Relaxed structures from a DFT study of NO adsorbed on Al-terminated θ-CuAl2(001)

They can include metastable forms and reference structures, such as a clean host or a free molecule. Learned potentials proposed many of the starting structures, and made any amorphous part.

A slab (Al64Cu24NO), relaxed in rev-vdW-DF2 with the first 48 atoms held:
90
Lattice="12.0884 0 0 0 12.0884 0 0 0 22.5" pbc="T T F"
Al 3.979 0.957 6
Al 10.023 0.957 6
Al 0.957 2.065 6
Al 7.001 2.065 6
Al 5.088 3.979 6
Al 11.132 3.979 6
Al 2.065 5.088 6
Al 8.11 5.088 6
Al 3.979 7.001 6
Al 10.023 7.001 6
Al 0.957 8.11 6
Al 7.001 8.11 6
Al 5.088 10.023 6
Al 11.132 10.023 6
Al 2.065 11.132 6
Al 8.11 11.132 6
Cu 0 0 7.218
Cu 6.044 0 7.218
Cu 3.022 3.022 7.218
Cu 9.066 3.022 7.218
Cu 0 6.044 7.218
Cu 6.044 6.044 7.218
Cu 3.022 9.066 7.218
Cu 9.066 9.066 7.218
Al 2.065 0.957 8.435
Al 8.11 0.957 8.435
Al 5.088 2.065 8.435
Al 11.132 2.065 8.435
Al 0.957 3.979 8.435
Al 7.001 3.979 8.435
Al 3.979 5.088 8.435
Al 10.023 5.088 8.435
Al 2.065 7.001 8.435
Al 8.11 7.001 8.435
Al 5.088 8.11 8.435
Al 11.132 8.11 8.435
Al 0.957 10.023 8.435
Al 7.001 10.023 8.435
Al 3.979 11.132 8.435
Al 10.023 11.132 8.435
Cu 0 0 9.653
Cu 6.044 0 9.653
Cu 3.022 3.022 9.653
Cu 9.066 3.022 9.653
Cu 0 6.044 9.653
Cu 6.044 6.044 9.653
Cu 3.022 9.066 9.653
Cu 9.066 9.066 9.653
Al 3.963 0.941 10.81
Al 10.015 0.947 10.812
Al 0.936 2.076 10.819
Al 6.99 2.073 10.823
Al 5.095 3.968 10.823
Al 11.124 3.981 10.797
Al 2.073 5.107 10.813
Al 8.15 5.128 10.82
Al 3.97 6.993 10.812
Al 0.936 8.116 10.802
Al 7.003 8.102 10.796
Al 5.098 10.002 10.819
Al 11.138 10.002 10.802
Al 2.062 11.128 10.85
Al 8.129 11.139 10.814
Al 10.042 7.02 10.896
Cu 3.007 3.037 12.123
Cu 9.052 3.044 12.133
Cu 6.066 6.03 12.133
Cu 12.08 6.05 12.108
Cu 3.007 9.077 12.132
Cu 9.072 9.058 12.108
Cu 0.011 12.072 12.132
Cu 6.059 12.073 12.123
Al 2.106 0.934 13.098
Al 8.164 0.905 13.092
Al 5.076 2.054 13.119
Al 11.143 2.07 13.11
Al 6.92 3.899 13.089
Al 0.902 3.952 13.096
Al 3.927 5.142 13.092
Al 2.064 6.997 13.113
Al 5.092 8.121 13.112
Al 0.788 9.854 13.066
Al 6.973 9.969 13.097
Al 10.02 11.131 13.113
Al 3.957 11.171 13.099
Al 10.114 4.969 13.219
Al 7.991 7.092 13.219
Al 11.021 7.999 13.419
N 9.255 6.233 14.285
O 10.227 7.206 14.81

A slab (Al64Cu24NO), relaxed in rev-vdW-DF2 with the first 48 atoms held:
90
Lattice="12.0884 0 0 0 12.0884 0 0 0 22.5" pbc="T T F"
Al 3.979 0.957 6
Al 10.023 0.957 6
Al 0.957 2.065 6
Al 7.001 2.065 6
Al 5.088 3.979 6
Al 11.132 3.979 6
Al 2.065 5.088 6
Al 8.11 5.088 6
Al 3.979 7.001 6
Al 10.023 7.001 6
Al 0.957 8.11 6
Al 7.001 8.11 6
Al 5.088 10.023 6
Al 11.132 10.023 6
Al 2.065 11.132 6
Al 8.11 11.132 6
Cu 0 0 7.218
Cu 6.044 0 7.218
Cu 3.022 3.022 7.218
Cu 9.066 3.022 7.218
Cu 0 6.044 7.218
Cu 6.044 6.044 7.218
Cu 3.022 9.066 7.218
Cu 9.066 9.066 7.218
Al 2.065 0.957 8.435
Al 8.11 0.957 8.435
Al 5.088 2.065 8.435
Al 11.132 2.065 8.435
Al 0.957 3.979 8.435
Al 7.001 3.979 8.435
Al 3.979 5.088 8.435
Al 10.023 5.088 8.435
Al 2.065 7.001 8.435
Al 8.11 7.001 8.435
Al 5.088 8.11 8.435
Al 11.132 8.11 8.435
Al 0.957 10.023 8.435
Al 7.001 10.023 8.435
Al 3.979 11.132 8.435
Al 10.023 11.132 8.435
Cu 0 0 9.653
Cu 6.044 0 9.653
Cu 3.022 3.022 9.653
Cu 9.066 3.022 9.653
Cu 0 6.044 9.653
Cu 6.044 6.044 9.653
Cu 3.022 9.066 9.653
Cu 9.066 9.066 9.653
Al 3.976 0.936 10.811
Al 10.029 0.933 10.793
Al 0.938 2.086 10.808
Al 5.111 3.96 10.808
Al 11.134 3.977 10.822
Al 2.071 5.105 10.828
Al 8.123 5.086 10.821
Al 3.965 6.999 10.819
Al 10.023 6.992 10.79
Al 0.918 8.15 10.832
Al 6.981 8.131 10.802
Al 5.09 10.018 10.813
Al 11.12 10.026 10.83
Al 2.062 11.121 10.816
Al 8.135 11.132 10.788
Al 7.015 2.055 10.871
Cu 0.025 0.001 12.099
Cu 6.103 0.009 12.146
Cu 3.022 3.025 12.116
Cu 6.05 6.056 12.116
Cu 2.972 9.078 12.144
Cu 9.061 9.06 12.083
Cu 9.061 2.972 12.154
Cu 0.006 6.078 12.161
Al 8.403 0.668 13.071
Al 2.119 0.931 13.085
Al 5.115 2.101 13.101
Al 11.156 2.058 13.115
Al 0.914 3.93 13.095
Al 6.965 3.961 13.111
Al 3.981 5.097 13.112
Al 9.979 5.093 13.11
Al 2.139 6.946 13.106
Al 8.132 6.978 13.09
Al 5.102 8.147 13.104
Al 6.984 9.985 13.101
Al 4.005 11.167 13.112
Al 10.96 7.945 13.254
Al 1.111 10.186 13.34
Al 10.302 10.847 13.395
N 11.44 9.502 14.158
O 0.566 9.761 14.978

A slab (Al64Cu24NO), relaxed in rev-vdW-DF2 with the first 48 atoms held:
90
Lattice="12.0884 0 0 0 12.0884 0 0 0 22.5" pbc="T T F"
Al 3.979 0.957 6
Al 10.023 0.957 6
Al 0.957 2.065 6
Al 7.001 2.065 6
Al 5.088 3.979 6
Al 11.132 3.979 6
Al 2.065 5.088 6
Al 8.11 5.088 6
Al 3.979 7.001 6
Al 10.023 7.001 6
Al 0.957 8.11 6
Al 7.001 8.11 6
Al 5.088 10.023 6
Al 11.132 10.023 6
Al 2.065 11.132 6
Al 8.11 11.132 6
Cu 0 0 7.218
Cu 6.044 0 7.218
Cu 3.022 3.022 7.218
Cu 9.066 3.022 7.218
Cu 0 6.044 7.218
Cu 6.044 6.044 7.218
Cu 3.022 9.066 7.218
Cu 9.066 9.066 7.218
Al 2.065 0.957 8.435
Al 8.11 0.957 8.435
Al 5.088 2.065 8.435
Al 11.132 2.065 8.435
Al 0.957 3.979 8.435
Al 7.001 3.979 8.435
Al 3.979 5.088 8.435
Al 10.023 5.088 8.435
Al 2.065 7.001 8.435
Al 8.11 7.001 8.435
Al 5.088 8.11 8.435
Al 11.132 8.11 8.435
Al 0.957 10.023 8.435
Al 7.001 10.023 8.435
Al 3.979 11.132 8.435
Al 10.023 11.132 8.435
Cu 0 0 9.653
Cu 6.044 0 9.653
Cu 3.022 3.022 9.653
Cu 9.066 3.022 9.653
Cu 0 6.044 9.653
Cu 6.044 6.044 9.653
Cu 3.022 9.066 9.653
Cu 9.066 9.066 9.653
Al 10.024 0.948 10.789
Al 3.965 0.954 10.82
Al 0.918 2.105 10.833
Al 6.98 2.087 10.801
Al 5.089 3.974 10.813
Al 11.12 3.982 10.831
Al 2.063 5.076 10.816
Al 8.135 5.088 10.787
Al 3.976 6.98 10.81
Al 10.029 6.977 10.794
Al 0.939 8.129 10.808
Al 5.111 10.003 10.808
Al 11.136 10.019 10.821
Al 2.072 11.148 10.828
Al 8.124 11.13 10.822
Al 7.016 8.098 10.871
Cu 6.05 0.011 12.117
Cu 2.973 3.034 12.144
Cu 9.062 3.015 12.082
Cu 0.024 6.045 12.099
Cu 6.102 6.052 12.146
Cu 3.023 9.067 12.116
Cu 0.008 0.034 12.162
Cu 9.062 9.015 12.155
Al 2.141 0.901 13.106
Al 8.134 0.934 13.087
Al 5.103 2.103 13.102
Al 6.986 3.942 13.101
Al 4.003 5.125 13.112
Al 8.403 6.712 13.072
Al 2.116 6.975 13.088
Al 5.112 8.141 13.103
Al 11.159 8.105 13.116
Al 0.917 9.975 13.096
Al 6.963 10.001 13.11
Al 3.981 11.139 13.111
Al 9.981 11.136 13.108
Al 10.96 1.901 13.252
Al 1.11 4.142 13.338
Al 10.301 4.803 13.398
N 11.439 3.458 14.158
O 0.566 3.718 14.977

A slab (Al64Cu24NO), relaxed in rev-vdW-DF2 with the first 48 atoms held:
90
Lattice="12.0884 0 0 0 12.0884 0 0 0 22.5" pbc="T T F"
Al 3.979 0.957 6
Al 10.023 0.957 6
Al 0.957 2.065 6
Al 7.001 2.065 6
Al 5.088 3.979 6
Al 11.132 3.979 6
Al 2.065 5.088 6
Al 8.11 5.088 6
Al 3.979 7.001 6
Al 10.023 7.001 6
Al 0.957 8.11 6
Al 7.001 8.11 6
Al 5.088 10.023 6
Al 11.132 10.023 6
Al 2.065 11.132 6
Al 8.11 11.132 6
Cu 0 0 7.218
Cu 6.044 0 7.218
Cu 3.022 3.022 7.218
Cu 9.066 3.022 7.218
Cu 0 6.044 7.218
Cu 6.044 6.044 7.218
Cu 3.022 9.066 7.218
Cu 9.066 9.066 7.218
Al 2.065 0.957 8.435
Al 8.11 0.957 8.435
Al 5.088 2.065 8.435
Al 11.132 2.065 8.435
Al 0.957 3.979 8.435
Al 7.001 3.979 8.435
Al 3.979 5.088 8.435
Al 10.023 5.088 8.435
Al 2.065 7.001 8.435
Al 8.11 7.001 8.435
Al 5.088 8.11 8.435
Al 11.132 8.11 8.435
Al 0.957 10.023 8.435
Al 7.001 10.023 8.435
Al 3.979 11.132 8.435
Al 10.023 11.132 8.435
Cu 0 0 9.653
Cu 6.044 0 9.653
Cu 3.022 3.022 9.653
Cu 9.066 3.022 9.653
Cu 0 6.044 9.653
Cu 6.044 6.044 9.653
Cu 3.022 9.066 9.653
Cu 9.066 9.066 9.653
Al 3.973 0.915 10.837
Al 10.023 0.96 10.839
Al 0.956 2.057 10.8
Al 7.028 2.089 10.806
Al 5.124 3.962 10.772
Al 11.132 3.993 10.83
Al 2.102 5.075 10.808
Al 8.136 5.104 10.803
Al 3.963 6.984 10.763
Al 10.014 6.986 10.803
Al 0.948 8.101 10.841
Al 6.985 8.134 10.774
Al 5.083 10.038 10.829
Al 11.127 9.99 10.804
Al 8.128 11.14 10.824
Al 2.037 11.112 10.858
Cu 6.005 6.08 12.035
Cu 6.052 0.04 12.146
Cu 3.118 2.961 12.11
Cu 0.136 5.992 12.108
Cu 2.996 9.069 12.147
Cu 9.093 3.087 12.157
Cu 9.064 8.963 12.178
Cu 12.062 12.066 12.15
Al 2.067 0.925 13.126
Al 8.164 0.945 13.108
Al 11.22 2.158 13.094
Al 5.361 2.274 13.062
Al 1.092 3.898 13.146
Al 2.346 6.844 13.059
Al 5.105 8.154 13.086
Al 0.77 9.866 13.09
Al 6.968 10.015 13.117
Al 9.966 11.128 13.107
Al 3.939 11.177 13.125
Al 4.157 4.931 13.212
Al 7.88 7.082 13.232
Al 7.144 4.284 13.313
Al 11.018 8.013 13.413
Al 9.913 4.969 13.507
N 11.156 6.241 13.771
O 8.29 5.542 14.164
